Relaxed surfaces of GaRhV2O8 (C2/m)

Miller indices refer to the conventional cell with roughly a = 8.3 Å, b = 5.6 Å, c = 6.1 Å, beta = 90.3°. A slab's termination, or an adsorbate's site, needn't be the most stable one. Unless it was free, the lattice is the bulk crystal's, which may come from another functional.

A (112) slab with H2O added as an adsorbate (6 Ga, 2 H, 49 O, 6 Rh and 12 V atoms), relaxed in r2SCAN+U with the first 24 atoms held:
75
Lattice="9.9683 0 0 1.2228 11.0739 0 0 0 23.1896" pbc="T T F"
O 3.035 10.157 5.866
O 8.024 10.151 5.864
O 3.982 0.043 7.179
O 8.968 0.041 7.183
O 3.324 2.826 7.236
O 8.308 2.824 7.237
O 2.497 5.569 7.341
O 7.484 5.568 7.342
V 3.593 10.462 7.317
V 8.578 10.461 7.317
Rh 9.859 1.65 7.79
Rh 4.873 1.651 7.788
O 1.464 0.58 8.142
O 6.447 0.579 8.138
V 2.514 3.969 8.135
V 7.499 3.968 8.136
Ga 3.211 6.991 8.156
Ga 8.195 6.991 8.156
O 3.479 8.815 8.311
O 8.463 8.814 8.312
O 0.872 3.379 8.55
O 5.856 3.378 8.55
O 4.939 6.424 8.614
O 9.923 6.423 8.614
O 3.378 4.168 9.547
O 8.357 4.161 9.553
O 4.372 1.569 9.668
O 9.385 1.577 9.668
O 2.301 7.136 9.854
O 7.287 7.148 9.859
O 1.454 9.872 9.876
O 6.399 9.876 9.906
V 5.591 6.698 10.126
V 10.569 6.708 10.124
Ga 4.975 3.358 10.33
Ga 9.962 3.37 10.328
Rh 8.079 8.917 10.346
Rh 3.097 8.9 10.361
V 4.33 0.039 10.614
V 9.389 0.046 10.594
O 4.751 7.926 10.844
O 9.739 7.958 10.82
O 8.901 10.677 10.84
O 5.578 5.154 11.022
O 10.538 5.166 11.025
O 3.887 10.634 10.976
O 1.593 2.605 11.103
O 6.587 2.572 11.133
O 0.064 0.306 12.111
O 5.036 0.338 12.101
O 4.119 3.384 12.119
O 9.083 3.356 12.132
O 2.642 8.913 12.327
O 7.701 9.002 12.385
V 2.46 2.81 12.512
V 7.442 2.767 12.546
O 8.466 6.151 12.537
Ga 7.982 10.83 12.52
O 3.504 6.138 12.583
Ga 2.938 10.754 12.772
Rh 5.102 5.084 12.895
Rh 10.042 5.07 12.886
O 2.534 1.251 13.283
V 2.564 7.329 13.331
O 7.472 1.177 13.352
V 7.586 7.352 13.371
O 1.629 3.926 13.452
O 6.639 3.919 13.45
O 0.966 6.698 13.47
O 5.975 6.696 13.536
O 2.748 10.306 14.673
O 8.168 7.647 14.819
O 3.086 7.814 14.795
H 2.889 9.317 14.9
H 3.285 10.873 15.237

A (112) slab with H2O added as an adsorbate (6 Ga, 2 H, 49 O, 6 Rh and 12 V atoms), relaxed in r2SCAN+U with the first 24 atoms held:
75
Lattice="9.9683 0 0 1.2228 11.0739 0 0 0 23.1896" pbc="T T F"
O 3.035 10.157 5.866
O 8.024 10.151 5.864
O 3.982 0.043 7.179
O 8.968 0.041 7.183
O 3.324 2.826 7.236
O 8.308 2.824 7.237
O 2.497 5.569 7.341
O 7.484 5.568 7.342
V 3.593 10.462 7.317
V 8.578 10.461 7.317
Rh 9.859 1.65 7.79
Rh 4.873 1.651 7.788
O 1.464 0.58 8.142
O 6.447 0.579 8.138
V 2.514 3.969 8.135
V 7.499 3.968 8.136
Ga 3.211 6.991 8.156
Ga 8.195 6.991 8.156
O 3.479 8.815 8.311
O 8.463 8.814 8.312
O 0.872 3.379 8.55
O 5.856 3.378 8.55
O 4.939 6.424 8.614
O 9.923 6.423 8.614
O 3.363 4.159 9.556
O 8.358 4.156 9.552
O 4.393 1.591 9.661
O 9.379 1.582 9.662
O 2.301 7.138 9.858
O 7.296 7.141 9.858
O 1.438 9.867 9.866
O 6.419 9.874 9.864
V 5.594 6.69 10.127
V 10.569 6.704 10.126
Ga 4.975 3.396 10.343
Ga 9.96 3.37 10.338
Rh 3.101 8.903 10.349
Rh 8.081 8.914 10.341
V 4.366 0.049 10.561
V 9.353 0.04 10.562
O 4.758 7.94 10.828
O 9.743 7.959 10.818
O 3.889 10.679 10.832
O 8.871 10.691 10.821
O 0.576 5.154 11.021
O 5.566 5.155 10.996
O 1.584 2.579 11.147
O 6.565 2.585 11.149
O 5.012 0.326 12.077
O 9.996 0.308 12.083
O 9.067 3.365 12.141
O 4.078 3.357 12.153
O 2.741 8.997 12.409
O 7.718 9.018 12.382
O 3.458 6.147 12.479
O 8.47 6.156 12.497
Ga 2.983 10.831 12.529
Ga 7.967 10.843 12.524
V 2.437 2.777 12.567
V 7.42 2.791 12.561
Rh 5.031 5.079 12.919
Rh 10.034 5.084 12.878
V 2.597 7.323 13.336
V 7.575 7.351 13.33
O 2.458 1.175 13.363
O 7.446 1.19 13.356
O 0.978 6.725 13.411
O 5.953 6.754 13.38
O 1.616 3.922 13.46
O 6.615 3.937 13.467
O 3.198 7.4 14.835
O 8.113 7.571 14.813
O 4.442 5.032 14.893
H 4.015 5.924 15.041
H 5.26 5.041 15.41

A (112) slab with NH3 added as an adsorbate (6 Ga, 3 H, 1 N, 48 O, 6 Rh and 12 V atoms), relaxed in r2SCAN+U with the first 24 atoms held:
76
Lattice="9.9683 0 0 1.2228 11.0739 0 0 0 23.1896" pbc="T T F"
O 3.035 10.157 5.866
O 8.024 10.151 5.864
O 3.982 0.043 7.179
O 8.968 0.041 7.183
O 3.324 2.826 7.236
O 8.308 2.824 7.237
O 2.497 5.569 7.341
O 7.484 5.568 7.342
V 3.593 10.462 7.317
V 8.578 10.461 7.317
Rh 9.859 1.65 7.79
Rh 4.873 1.651 7.788
O 1.464 0.58 8.142
O 6.447 0.579 8.138
V 2.514 3.969 8.135
V 7.499 3.968 8.136
Ga 3.211 6.991 8.156
Ga 8.195 6.991 8.156
O 3.479 8.815 8.311
O 8.463 8.814 8.312
O 0.872 3.379 8.55
O 5.856 3.378 8.55
O 4.939 6.424 8.614
O 9.923 6.423 8.614
O 8.364 4.167 9.547
O 3.371 4.162 9.554
O 4.396 1.581 9.663
O 9.354 1.569 9.669
O 2.303 7.146 9.859
O 7.285 7.136 9.856
O 1.406 9.875 9.909
O 6.437 9.871 9.879
V 5.585 6.71 10.125
V 10.575 6.695 10.125
Ga 4.978 3.372 10.327
Ga 9.963 3.356 10.329
Rh 3.091 8.917 10.342
Rh 8.083 8.901 10.367
V 4.396 0.048 10.581
V 9.301 0.037 10.613
O 9.737 7.925 10.844
O 4.753 7.96 10.818
O 3.908 10.68 10.828
O 0.605 5.148 11.02
O 5.552 5.165 11.024
O 8.86 10.639 10.976
O 1.608 2.564 11.139
O 6.578 2.604 11.101
O 0.04 0.342 12.1
O 5.027 0.32 12.101
O 4.102 3.354 12.135
O 9.109 3.381 12.117
O 7.643 8.915 12.34
O 2.715 9.006 12.38
V 2.466 2.759 12.55
V 7.451 2.804 12.506
Ga 2.984 10.838 12.503
O 8.503 6.125 12.56
O 3.496 6.16 12.552
Ga 7.885 10.756 12.796
Rh 5.069 5.072 12.889
Rh 10.095 5.078 12.891
O 7.531 1.243 13.272
V 7.573 7.313 13.335
O 2.497 1.16 13.36
V 2.606 7.362 13.372
O 1.666 3.909 13.457
O 6.617 3.913 13.454
O 1.001 6.694 13.533
O 5.965 6.688 13.484
N 7.397 10.436 14.744
O 3.181 7.683 14.821
O 8.096 7.734 14.802
H 6.393 10.517 14.878
H 7.684 9.495 15.052
H 6.624 0.073 15.31

A (112) slab with NH3 added as an adsorbate (6 Ga, 3 H, 1 N, 48 O, 6 Rh and 12 V atoms), relaxed in r2SCAN+U with the first 24 atoms held:
76
Lattice="9.9683 0 0 1.2228 11.0739 0 0 0 23.1896" pbc="T T F"
O 3.035 10.157 5.866
O 8.024 10.151 5.864
O 3.982 0.043 7.179
O 8.968 0.041 7.183
O 3.324 2.826 7.236
O 8.308 2.824 7.237
O 2.497 5.569 7.341
O 7.484 5.568 7.342
V 3.593 10.462 7.317
V 8.578 10.461 7.317
Rh 9.859 1.65 7.79
Rh 4.873 1.651 7.788
O 1.464 0.58 8.142
O 6.447 0.579 8.138
V 2.514 3.969 8.135
V 7.499 3.968 8.136
Ga 3.211 6.991 8.156
Ga 8.195 6.991 8.156
O 3.479 8.815 8.311
O 8.463 8.814 8.312
O 0.872 3.379 8.55
O 5.856 3.378 8.55
O 4.939 6.424 8.614
O 9.923 6.423 8.614
O 3.363 4.157 9.558
O 8.356 4.16 9.554
O 4.398 1.593 9.664
O 9.373 1.585 9.66
O 2.301 7.137 9.861
O 7.298 7.137 9.858
O 1.436 9.87 9.864
O 6.419 9.871 9.864
V 5.593 6.688 10.128
V 10.569 6.701 10.128
Ga 4.984 3.409 10.343
Ga 9.951 3.376 10.338
Rh 3.099 8.904 10.345
Rh 8.08 8.908 10.343
V 4.369 0.049 10.559
V 9.349 0.042 10.56
O 4.751 7.931 10.839
O 9.742 7.952 10.824
O 3.89 10.68 10.827
O 8.871 10.684 10.826
O 0.578 5.156 11.031
O 5.569 5.164 10.996
O 1.577 2.582 11.142
O 6.566 2.583 11.15
O 5.012 0.322 12.079
O 9.995 0.321 12.078
O 9.072 3.364 12.146
O 4.073 3.355 12.159
O 2.715 9.003 12.386
O 7.705 9.003 12.383
O 8.475 6.15 12.532
Ga 2.978 10.83 12.518
Ga 7.963 10.827 12.525
V 2.434 2.772 12.556
V 7.428 2.776 12.56
O 3.463 6.154 12.563
Rh 10.048 5.087 12.897
Rh 5.026 5.063 12.964
O 2.463 1.173 13.355
O 7.449 1.172 13.355
V 7.57 7.346 13.359
V 2.58 7.359 13.365
O 1.644 3.914 13.492
O 6.616 3.903 13.48
O 0.97 6.714 13.486
O 5.958 6.731 13.454
O 3.152 7.594 14.845
O 8.125 7.609 14.829
N 4.428 4.965 14.903
H 3.554 4.457 15.013
H 4.271 5.934 15.2
H 5.149 4.536 15.475

A (112) slab (6 Ga, 48 O, 6 Rh and 12 V atoms), relaxed in r2SCAN+U with the first 24 atoms held:
72
Lattice="9.9683 0 0 1.2228 11.0739 0 0 0 23.1896" pbc="T T F"
O 3.035 10.157 5.866
O 8.024 10.151 5.864
O 3.982 0.043 7.179
O 8.968 0.041 7.183
O 3.324 2.826 7.236
O 8.308 2.824 7.237
O 2.497 5.569 7.341
O 7.484 5.568 7.342
V 3.593 10.462 7.317
V 8.578 10.461 7.317
Rh 9.859 1.65 7.79
Rh 4.873 1.651 7.788
O 1.464 0.58 8.142
O 6.447 0.579 8.138
V 2.514 3.969 8.135
V 7.499 3.968 8.136
Ga 3.211 6.991 8.156
Ga 8.195 6.991 8.156
O 3.479 8.815 8.311
O 8.463 8.814 8.312
O 0.872 3.379 8.55
O 5.856 3.378 8.55
O 4.939 6.424 8.614
O 9.923 6.423 8.614
O 3.374 4.161 9.551
O 8.357 4.16 9.552
O 4.389 1.584 9.659
O 9.374 1.584 9.66
O 2.303 7.139 9.859
O 7.287 7.138 9.859
O 1.433 9.868 9.863
O 6.416 9.867 9.862
V 5.586 6.703 10.128
V 10.57 6.703 10.128
Ga 4.975 3.371 10.342
Ga 9.959 3.372 10.343
Rh 3.094 8.91 10.344
Rh 8.078 8.91 10.344
V 4.363 0.042 10.56
V 9.348 0.042 10.561
O 4.756 7.952 10.825
O 9.74 7.952 10.825
O 3.885 10.682 10.827
O 8.869 10.682 10.827
O 0.575 5.159 11.026
O 5.56 5.158 11.025
O 1.592 2.582 11.135
O 6.576 2.582 11.135
O 5.01 0.32 12.074
O 9.994 0.321 12.076
O 4.094 3.363 12.136
O 9.078 3.363 12.137
O 2.713 9.004 12.379
O 7.697 9.005 12.379
O 3.501 6.16 12.534
O 8.487 6.161 12.538
Ga 2.976 10.829 12.531
Ga 7.961 10.829 12.531
V 2.452 2.775 12.551
V 7.435 2.776 12.551
Rh 5.074 5.091 12.893
Rh 10.06 5.091 12.895
O 2.471 1.176 13.345
O 7.454 1.176 13.346
V 2.601 7.351 13.365
V 7.583 7.352 13.365
O 1.642 3.918 13.451
O 6.625 3.919 13.451
O 0.986 6.701 13.495
O 5.967 6.703 13.491
O 3.164 7.64 14.819
O 8.14 7.643 14.821
